Relaxed structures: R-3m KLuS2(10-11) on Fd-3m Si(100)

4 cells of KLuS2(10-11) on 8 of Si(100), with [01-1-1] along [011]; the film is strained by +2.0% and +0.3% in the plane and −0.6% along its normal. The learned potential PET-MAD placed the film on the substrate, for up to three pairs of terminations. DFT then relaxed up to 6 Å on each side of the interface, with the rest of the substrate held and the rest of the film rigid, and the same atoms of each slab alone.

The interface (16 H, 24 K, 24 Lu, 48 S and 136 Si atoms), relaxed in r2SCAN+rVV10:
248
Lattice="-7.6806 0 0 -3.8403 -15.3612 0 0 0 57.6" pbc="T T F"
H -9.598 -13.702 6.675
H -5.758 -13.702 6.675
H -9.598 -9.861 6.675
H -5.758 -9.861 6.675
H -5.758 -6.021 6.675
H -1.918 -6.021 6.675
H -5.758 -2.181 6.675
H -1.918 -2.181 6.675
H -9.606 -11.671 7.825
H -5.766 -11.671 7.825
H -9.606 -7.83 7.825
H -5.766 -7.83 7.825
H -5.766 -3.99 7.825
H -1.926 -3.99 7.825
H -5.766 -0.15 7.825
H -1.926 -0.15 7.825
Si -9.601 -13.138 8.049
Si -5.761 -13.138 8.049
Si -9.601 -9.298 8.049
Si -5.761 -9.298 8.049
Si -5.761 -5.457 8.049
Si -1.92 -5.457 8.049
Si -5.761 -1.617 8.049
Si -1.92 -1.617 8.049
Si -7.682 -13.466 9.34
Si -3.842 -13.466 9.34
Si -7.682 -9.625 9.34
Si -3.842 -9.625 9.34
Si -7.682 -5.785 9.34
Si -3.842 -5.785 9.34
Si -7.682 -1.945 9.34
Si -3.842 -1.945 9.34
Si -7.68 -11.543 10.697
Si -3.84 -11.543 10.697
Si -7.68 -7.703 10.697
Si -3.84 -7.703 10.697
Si -7.68 -3.863 10.697
Si -3.84 -3.863 10.697
Si -7.68 -0.022 10.697
Si -3.84 -0.022 10.697
Si -9.601 -15.359 12.053
Si -5.761 -15.359 12.053
Si -9.601 -11.519 12.053
Si -5.761 -11.519 12.053
Si -5.761 -7.679 12.053
Si -1.921 -7.679 12.053
Si -5.761 -3.838 12.053
Si -1.921 -3.838 12.053
Si -9.601 -13.441 13.407
Si -5.76 -13.441 13.407
Si -9.601 -9.601 13.407
Si -5.76 -9.601 13.407
Si -5.76 -5.76 13.407
Si -1.92 -5.76 13.407
Si -5.76 -1.92 13.407
Si -1.92 -1.92 13.407
Si -7.681 -13.441 14.765
Si -3.84 -13.441 14.765
Si -7.681 -9.601 14.765
Si -3.84 -9.601 14.765
Si -7.681 -5.76 14.765
Si -3.84 -5.76 14.765
Si -7.681 -1.92 14.765
Si -3.84 -1.92 14.765
Si -7.681 -11.521 16.123
Si -3.84 -11.521 16.123
Si -7.681 -7.681 16.123
Si -3.84 -7.681 16.123
Si -7.681 -3.84 16.123
Si -3.84 -3.84 16.123
Si -3.84 0 16.123
Si 0 0 16.123
Si -9.601 -11.521 17.481
Si -5.76 -11.521 17.481
Si -5.76 -7.681 17.481
Si -1.92 -7.681 17.481
Si -5.76 -3.84 17.481
Si -1.92 -3.84 17.481
Si -5.76 0 17.481
Si -1.92 0 17.481
Si -9.601 -13.441 18.838
Si -5.76 -13.441 18.838
Si -9.601 -9.601 18.838
Si -5.76 -9.601 18.838
Si -5.76 -5.76 18.838
Si -1.92 -5.76 18.838
Si -5.76 -1.92 18.838
Si -1.92 -1.92 18.838
Si -7.681 -13.441 20.196
Si -3.84 -13.441 20.196
Si -7.681 -9.601 20.196
Si -3.84 -9.601 20.196
Si -7.681 -5.76 20.196
Si -3.84 -5.76 20.196
Si -7.681 -1.92 20.196
Si -3.84 -1.92 20.196
Si -7.681 -11.521 21.554
Si -3.84 -11.521 21.554
Si -7.681 -7.681 21.554
Si -3.84 -7.681 21.554
Si -7.681 -3.84 21.554
Si -3.84 -3.84 21.554
Si -3.84 0 21.554
Si 0 0 21.554
Si -9.601 -11.521 22.912
Si -5.76 -11.521 22.912
Si -5.76 -7.681 22.912
Si -1.92 -7.681 22.912
Si -5.76 -3.84 22.912
Si -1.92 -3.84 22.912
Si -5.76 0 22.912
Si -1.92 0 22.912
Si -9.601 -13.441 24.269
Si -5.76 -13.441 24.269
Si -9.601 -9.601 24.269
Si -5.76 -9.601 24.269
Si -5.76 -5.76 24.269
Si -1.92 -5.76 24.269
Si -5.76 -1.92 24.269
Si -1.92 -1.92 24.269
Si -3.846 -13.436 25.57
Si -3.833 -9.609 25.551
Si -3.82 -5.657 25.624
Si -7.681 -2.001 25.631
Si -3.827 -1.834 25.638
Si -7.686 -13.427 25.705
Si -7.688 -9.634 25.697
Si -7.706 -5.831 25.655
Si -3.861 -7.66 26.821
Si -3.857 -11.512 26.891
Si -7.648 -0.014 26.862
Si -7.635 -3.941 27.028
Si -3.778 -3.705 27.022
Si -7.659 -15.337 27.118
Si -7.782 -11.529 27.136
Si -7.728 -7.728 27.099
Si -5.727 -11.484 28.313
Si -5.668 -7.591 28.277
Si -5.591 -15.329 28.38
Si -2.09 -7.904 28.363
Si -5.692 -3.853 28.37
Si -5.866 -0.025 28.352
Si -9.807 -11.575 28.458
Si -1.835 -3.749 28.461
Si -2.835 -5.789 29.015
Si -4.929 -13.329 29.54
Si -5.174 -9.517 29.486
Si -5.06 -5.758 29.633
Si -0.905 -1.821 29.65
Si -6.196 -1.98 29.672
Si -10.223 -13.527 29.76
Si -2.767 -9.737 29.828
K -7.612 -15.267 30.891
S -6.231 -9.06 31.403
K -8.882 -7.54 31.371
S -5.592 -12.836 31.601
S -7.5 -5.017 31.705
S -1.105 -1.288 31.774
Lu -11.217 -14.271 32.518
Lu -4.276 -10.395 32.517
Lu -5.479 -6.445 32.506
Lu -6.558 -2.792 32.527
S -10.14 -12.034 33.43
S -3.42 -8.056 33.422
S -4.459 -4.226 33.397
S -5.432 -0.465 33.403
K -8.317 -9.567 34.02
K -7.419 -13.281 34.084
K -1.694 -5.447 34.134
K -2.713 -1.802 34.214
S -5.553 -10.719 34.847
S -4.67 -14.568 34.925
S -6.598 -6.924 34.886
S -7.564 -3.018 34.997
Lu -3.577 -12.26 35.84
Lu -4.535 -8.399 35.828
Lu -5.521 -4.565 35.833
Lu -6.48 -0.728 35.844
S -9.22 -13.765 36.713
S -2.499 -9.925 36.713
S -3.459 -6.085 36.713
S -4.42 -2.244 36.713
K -6.463 -15.084 37.498
K -7.423 -11.243 37.498
K -8.383 -7.403 37.498
K -1.663 -3.563 37.498
S -4.666 -12.562 38.283
S -5.626 -8.721 38.283
S -6.586 -4.881 38.283
S -7.546 -1.041 38.283
Lu -10.286 -14.055 39.169
Lu -3.565 -10.214 39.169
Lu -4.525 -6.374 39.169
Lu -5.485 -2.534 39.169
S -9.184 -11.708 40.055
S -2.464 -7.867 40.055
S -3.424 -4.027 40.055
S -4.384 -0.187 40.055
K -6.428 -13.026 40.84
K -7.388 -9.186 40.84
K -8.348 -5.346 40.84
K -1.627 -1.505 40.84
S -3.67 -14.344 41.624
S -4.63 -10.504 41.624
S -5.59 -6.664 41.624
S -6.55 -2.823 41.624
Lu -10.25 -11.997 42.51
Lu -3.53 -8.157 42.51
Lu -4.49 -4.316 42.51
Lu -5.45 -0.476 42.51
S -8.189 -13.49 43.396
S -9.149 -9.65 43.396
S -2.428 -5.81 43.396
S -3.388 -1.969 43.396
K -5.432 -14.809 44.181
K -6.392 -10.969 44.181
K -7.352 -7.128 44.181
K -8.312 -3.288 44.181
S -3.635 -12.287 44.965
S -4.595 -8.446 44.965
S -5.555 -4.606 44.965
S -6.515 -0.766 44.965
Lu -9.282 -13.808 45.852
Lu -2.546 -9.967 45.851
Lu -3.521 -6.128 45.852
Lu -4.467 -2.287 45.851
S -7.148 -15.298 46.641
S -9.069 -7.617 46.641
S -8.108 -11.479 46.653
S -2.347 -3.799 46.653
K -6.27 -8.964 47.634
K -0.509 -1.283 47.634
K -5.346 -12.707 47.676
K -7.266 -5.026 47.676
S -3.502 -10.227 48.341
S -5.423 -2.546 48.341
S -10.283 -14.061 48.379
S -4.523 -6.38 48.379
Lu -2.311 -7.881 49.021
Lu -4.231 -0.2 49.021
Lu -8.99 -11.679 49.065
Lu -3.229 -3.998 49.065
S -7.287 -13.341 50.128
S -8.188 -9.425 50.08
S -1.526 -5.661 50.128
S -2.428 -1.744 50.08
K -4.654 -14.666 50.947
K -6.574 -6.986 50.947

The strained slab of R-3m KLuS2(10-11) alone (24 K, 24 Lu and 48 S atoms), relaxed in r2SCAN+rVV10:
96
Lattice="-7.6806 0 0 -3.8403 -15.3612 0 0 0 33.6" pbc="T T F"
K -7.194 -15.209 6.652
K -9.114 -7.528 6.651
S -6.505 -8.858 7.528
S -0.744 -1.178 7.528
S -5.587 -12.766 7.562
S -7.506 -5.085 7.562
Lu -3.8 -14.316 8.631
Lu -4.799 -10.516 8.594
Lu -5.72 -6.636 8.631
Lu -6.719 -2.836 8.594
S -10.305 -11.974 9.316
S -3.518 -8.14 9.257
S -4.544 -4.293 9.316
S -5.438 -0.46 9.258
K -7.526 -13.236 9.999
K -8.455 -9.498 9.959
K -1.766 -5.556 9.999
K -2.694 -1.818 9.96
S -4.716 -14.579 11.002
S -5.68 -10.714 10.99
S -6.636 -6.898 11.002
S -7.6 -3.034 10.99
Lu -3.575 -12.234 11.805
Lu -4.52 -8.393 11.803
Lu -5.495 -4.553 11.805
Lu -6.44 -0.712 11.803
S -9.212 -13.752 12.677
S -2.491 -9.912 12.677
S -3.451 -6.072 12.677
S -4.411 -2.232 12.677
K -6.455 -15.071 13.462
K -7.415 -11.231 13.462
K -8.375 -7.391 13.462
K -1.655 -3.55 13.462
S -4.657 -12.549 14.247
S -5.617 -8.709 14.247
S -6.578 -4.868 14.247
S -7.538 -1.028 14.247
Lu -10.277 -14.042 15.133
Lu -3.557 -10.202 15.133
Lu -4.517 -6.361 15.133
Lu -5.477 -2.521 15.133
S -9.176 -11.695 16.018
S -2.456 -7.855 16.018
S -3.416 -4.014 16.018
S -4.376 -0.174 16.018
K -6.42 -13.014 16.803
K -7.38 -9.173 16.803
K -8.34 -5.333 16.803
K -1.619 -1.493 16.803
S -3.662 -14.332 17.588
S -4.622 -10.491 17.588
S -5.582 -6.651 17.588
S -6.542 -2.811 17.588
Lu -10.242 -11.984 18.474
Lu -3.521 -8.144 18.474
Lu -4.481 -4.304 18.474
Lu -5.442 -0.463 18.474
S -8.181 -13.478 19.36
S -9.141 -9.637 19.36
S -2.42 -5.797 19.36
S -3.38 -1.957 19.36
K -5.424 -14.796 20.145
K -6.384 -10.956 20.145
K -7.344 -7.116 20.145
K -8.304 -3.275 20.145
S -3.626 -12.274 20.929
S -4.586 -8.434 20.929
S -5.546 -4.593 20.929
S -6.507 -0.753 20.929
Lu -9.274 -13.796 21.816
Lu -2.538 -9.954 21.815
Lu -3.513 -6.115 21.816
Lu -4.458 -2.274 21.815
S -7.14 -15.285 22.605
S -8.099 -11.467 22.616
S -9.06 -7.604 22.605
S -2.339 -3.786 22.616
K -5.337 -12.694 23.64
K -6.262 -8.951 23.598
K -7.258 -5.013 23.64
K -0.501 -1.27 23.598
S -10.275 -14.048 24.343
S -3.494 -10.214 24.305
S -4.514 -6.367 24.343
S -5.414 -2.533 24.305
Lu -8.982 -11.666 25.029
Lu -2.303 -7.868 24.985
Lu -3.221 -3.985 25.029
Lu -4.223 -0.187 24.985
S -8.18 -9.412 26.044
S -2.419 -1.732 26.044
S -7.279 -13.329 26.091
S -1.518 -5.648 26.091
K -4.645 -14.654 26.911
K -6.565 -6.973 26.911
